Relaxed crystal structures

Sc2InTe4 (Cmcm), relaxed in r2SCAN+rVV10:
{"group": "Cmcm", "cell": {"a": 4.089, "b": 13.785, "c": 14.595}, "sites": [["Sc", "8f", 0, 0.3638, 0.0636], ["In", "4c", 0, 0.1019, 0.25], ["Te", "4a", 0, 0, 0], ["Te", "4c", 0, 0.4444, 0.25], ["Te", "8f", 0, 0.274, 0.6169]]}

Ba2In2Te3 (I213), relaxed in r2SCAN+rVV10:
{"group": "I2_13", "cell": {"a": 10.417}, "sites": [["Ba", "8a", 0.0427, 0.0427, 0.0427], ["In", "8a", 0.2973, 0.2973, 0.2973], ["Te", "12b", 0.3169, 0, 0.25]]}

Na3InTe2 (Pn-3m), relaxed in r2SCAN+rVV10:
{"group": "Pn-3m", "origin": 1, "cell": {"a": 7.373}, "sites": [["In", "2a", 0, 0, 0], ["Te", "4b", 0.25, 0.25, 0.25], ["Na", "6d", 0, 0.5, 0.5]]}

Mg3In2Te4 (P-3m1), relaxed in r2SCAN+rVV10:
{"group": "P-3m1", "cell": {"a": 9.228, "c": 8.088}, "sites": [["In", "1a", 0, 0, 0], ["In", "3e", 0.5, 0, 0], ["Mg", "6i", 0.1684, 0.8316, 0.6253], ["Te", "6i", 0.1699, 0.8301, 0.276], ["Te", "2d", "1/3", "2/3", 0.7479]]}

Li5InTe3 (Pnma), relaxed in r2SCAN+rVV10:
{"group": "Pnma", "cell": {"a": 14.582, "b": 4.475, "c": 12.9}, "sites": [["In", "4c", 0.2078, 0.75, 0.0842], ["Te", "4c", 0.0981, 0.25, 0.8909], ["Te", "4c", 0.385, 0.25, 0.0776], ["Te", "4c", 0.1411, 0.25, 0.2712], ["Li", "4c", 1.0205, 0.25, 0.0938], ["Li", "4c", 0.3335, 0.25, 0.2829], ["Li", "4c", 0.2925, 0.25, 0.8841], ["Li", "4c", 0.5692, 0.25, 0.034], ["Li", "4c", 0.4972, 0.75, 0.201]]}

Na5InTe3 (Pnma), relaxed in r2SCAN+rVV10:
{"group": "Pnma", "cell": {"a": 15.986, "b": 4.788, "c": 14.285}, "sites": [["In", "4c", 0.2146, 0.75, 0.1036], ["Te", "4c", 0.0988, 0.25, 0.8951], ["Te", "4c", 0.3821, 0.25, 0.0817], ["Te", "4c", 0.1428, 0.25, 0.2647], ["Na", "4c", 0.0247, 0.25, 0.091], ["Na", "4c", 0.3347, 0.25, 0.2861], ["Na", "4c", 0.2879, 0.25, 0.891], ["Na", "4c", 0.5714, 0.25, 0.0371], ["Na", "4c", 0.4948, 0.75, 0.2065]]}

Na5InTe3 (P21/c), relaxed in r2SCAN+rVV10:
{"group": "P2_1/c", "cell": {"a": 4.927, "b": 14.014, "c": 16.059, "beta": 90.65}, "sites": [["In", "4e", 0.8928, 0.0852, 0.2106], ["Te", "4e", 0.234, 0.899, 0.1066], ["Te", "4e", 0.2493, 0.08, 0.3846], ["Te", "4e", 0.2386, 0.2617, 0.1363], ["Na", "4e", 0.2696, 0.0911, 0.0153], ["Na", "4e", 0.264, 0.2857, 0.3278], ["Na", "4e", 0.2582, 0.879, 0.2967], ["Na", "4e", 0.2482, 0.0345, 0.573], ["Na", "4e", 0.7669, 0.2065, 0.49]]}

Na5InTe3 (P21/c), relaxed in r2SCANh:
{"group": "P2_1/c", "cell": {"a": 4.994, "b": 14.122, "c": 16.188, "beta": 90.73}, "sites": [["In", "4e", 0.91, 0.0861, 0.2114], ["Te", "4e", 0.234, 0.8978, 0.1059], ["Te", "4e", 0.2481, 0.0788, 0.3852], ["Te", "4e", 0.2376, 0.2623, 0.1369], ["Na", "4e", 0.2703, 0.0908, 0.0155], ["Na", "4e", 0.265, 0.2851, 0.3288], ["Na", "4e", 0.2586, 0.8779, 0.2962], ["Na", "4e", 0.2486, 0.0341, 0.5735], ["Na", "4e", 0.7713, 0.2072, 0.4907]]}

La3InTe5 (Cmcm), relaxed in r2SCAN+rVV10:
{"group": "Cmcm", "cell": {"a": 4.627, "b": 15.239, "c": 19.548}, "sites": [["La", "4a", 0, 0, 0], ["La", "8f", 0, 0.2733, 0.1112], ["In", "4c", 0, 0.5292, 0.25], ["Te", "4c", 0, 0.176, 0.25], ["Te", "8f", 0, 0.3623, 0.548], ["Te", "8f", 0, 0.0932, 0.644]]}

Li5InTe3 (Cmcm), relaxed in r2SCAN+rVV10:
{"group": "Cmcm", "cell": {"a": 4.512, "b": 42.035, "c": 4.838}, "sites": [["In", "4c", 0, 0.0146, 0.25], ["Te", "4c", 0, 0.5603, 0.25], ["Te", "4c", 0, 0.8649, 0.25], ["Te", "4c", 0, 0.7118, 0.25], ["Li", "4c", 0, 0.1003, 0.25], ["Li", "4c", 0, 0.4066, 0.25], ["Li", "4c", 0, 0.1733, 0.25], ["Li", "4c", 0, 0.3261, 0.25], ["Li", "4c", 0, 0.2509, 0.25]]}

Li5InTe3 (P-3m1), relaxed in r2SCAN+rVV10:
{"group": "P-3m1", "cell": {"a": 4.557, "c": 24.928}, "sites": [["In", "2d", "1/3", "2/3", 0.4513], ["Te", "2d", "1/3", "2/3", 0.0755], ["Te", "2c", 0, 0, 0.2264], ["Te", "2d", "1/3", "2/3", 0.6225], ["Li", "2d", "1/3", "2/3", 0.9625], ["Li", "2c", 0, 0, 0.1136], ["Li", "2d", "1/3", "2/3", 0.1883], ["Li", "2d", "1/3", "2/3", 0.7358], ["Li", "2c", 0, 0, 0.3391]]}
